Relaxed structures: I-42d CuInTe2(110) on I-42d ZnSnSb2(110)

1 cell of CuInTe2(110) on 1 of ZnSnSb2(110), with [1-11] along [1-11]; the film is strained by +1.7% and +1.3% in the plane and −1.1% along its normal. The learned potential PET-MAD placed the film on the substrate, for up to three pairs of terminations. DFT then relaxed up to 6 Å on each side of the interface, with the rest of the substrate held and the rest of the film rigid, and the same atoms of each slab alone.

The interface (11 Cu, 11 In, 20 Sb, 10 Sn, 22 Te and 10 Zn atoms), relaxed in r2SCAN+rVV10:
84
Lattice="7.7172 0 0 -2.595 7.2678 0 0 0 57.6" pbc="T T F"
Sb -1.461 6.548 6.645
Sb 3.665 2.76 6.686
Zn 3.426 0.208 7.447
Sn 6.096 3.931 7.44
Sb 2.646 6.464 9.032
Zn -2.51 7.201 8.993
Sn 2.552 3.642 9.129
Sb -0.058 2.574 9.292
Sb -1.382 6.269 11.223
Sn 3.859 0 11.36
Zn -1.298 3.634 11.36
Sb 3.919 2.823 11.479
Sb 0.06 2.823 13.464
Sn 0 0 13.583
Zn 2.561 3.634 13.583
Sb 2.484 6.262 13.702
Sb 3.782 2.628 15.687
Zn 3.859 0 15.806
Sn -1.298 3.634 15.806
Sb -1.238 6.457 15.925
Sb 2.621 6.457 17.91
Zn 0 0 18.029
Sn 2.561 3.634 18.029
Sb -0.077 2.628 18.148
Sb -1.375 6.262 20.133
Sn 3.859 0 20.251
Zn -1.298 3.634 20.251
Sb 3.919 2.823 20.37
Sb 0.054 2.812 22.347
Zn 2.557 3.63 22.467
Sn -2.587 7.257 22.47
Sb 2.488 6.263 22.574
Sb 3.795 2.623 24.56
Sn -1.273 3.609 24.703
Zn 1.265 7.261 24.657
Sb -1.23 6.439 24.798
Sb 2.613 6.455 26.748
Zn 7.688 0.048 26.835
Sn 2.483 3.647 26.837
Sb -0.16 2.668 27.114
In 3.849 0.025 29.026
Te -1.421 6.276 29.005
Cu 6.306 3.68 29.069
Te 3.837 2.886 29.223
Te -0.021 2.907 31.106
Cu 2.453 3.711 31.238
In 7.596 0.078 31.275
Te 2.374 6.304 31.421
Te 3.676 2.671 33.263
Cu 3.748 0.084 33.431
In 6.316 3.705 33.427
Te -1.307 6.538 33.576
Te 2.553 6.542 35.438
Cu 7.614 0.075 35.588
In 2.457 3.708 35.591
Te -0.18 2.661 35.742
Te -1.479 6.298 37.611
In 3.757 0.071 37.76
Cu 6.314 3.711 37.759
Te 3.852 2.905 37.91
Te -0.008 2.908 39.779
In 7.613 0.074 39.932
Cu 2.457 3.708 39.929
Te 2.381 6.295 40.083
Te 3.677 2.664 41.952
Cu 3.753 0.077 42.1
In 6.318 3.704 42.101
Te -1.304 6.539 42.25
Te 2.553 6.542 44.12
Cu 7.614 0.075 44.27
In 2.457 3.708 44.273
Te -0.18 2.661 44.423
Te -1.479 6.298 46.293
In 3.755 0.045 46.442
Cu 6.318 3.711 46.467
Te 3.859 2.875 46.586
Te 0.101 2.918 48.428
In 7.601 0.125 48.589
Te 2.425 6.25 48.73
Cu 2.645 3.632 48.752
Cu 3.397 0.34 50.115
In 5.806 3.882 50.09
Te -1.379 6.515 50.895
Te 3.526 2.696 50.977

The strained slab of I-42d CuInTe2(110) alone (11 Cu, 11 In and 22 Te atoms), relaxed in r2SCAN+rVV10:
44
Lattice="7.7172 0 0 -2.595 7.2678 0 0 0 35.84" pbc="T T F"
Te 3.779 3.029 6.896
Te -1.465 6.37 6.963
In 3.445 0.473 7.728
Cu 5.961 3.95 7.718
Te 0.049 2.881 9.114
Cu 2.582 3.563 9.095
In 7.569 0.064 9.261
Te 2.405 6.19 9.429
Te 3.707 2.667 11.252
Cu 3.758 0.067 11.391
In 6.347 3.709 11.407
Te -1.306 6.541 11.562
Te 2.56 6.537 13.427
Cu 7.62 0.07 13.577
In 2.463 3.703 13.58
Te -0.174 2.656 13.73
Te -1.472 6.293 15.6
In 3.763 0.066 15.749
Cu 6.321 3.706 15.748
Te 3.858 2.901 15.898
Te -0.001 2.904 17.768
In 7.619 0.07 17.921
Cu 2.464 3.704 17.917
Te 2.387 6.29 18.071
Te 3.684 2.659 19.941
Cu 3.76 0.073 20.089
In 6.324 3.7 20.09
Te -1.298 6.534 20.239
Te 2.56 6.537 22.109
Cu 7.62 0.07 22.258
In 2.463 3.703 22.261
Te -0.174 2.656 22.412
Te -1.472 6.293 24.282
In 3.761 0.041 24.43
Cu 6.324 3.707 24.456
Te 3.865 2.871 24.575
Te 0.108 2.914 26.416
In 7.607 0.121 26.578
Cu 2.652 3.628 26.741
Te 2.431 6.246 26.719
Cu 3.404 0.335 28.104
In 5.812 3.878 28.078
Te -1.373 6.51 28.883
Te 3.532 2.692 28.965
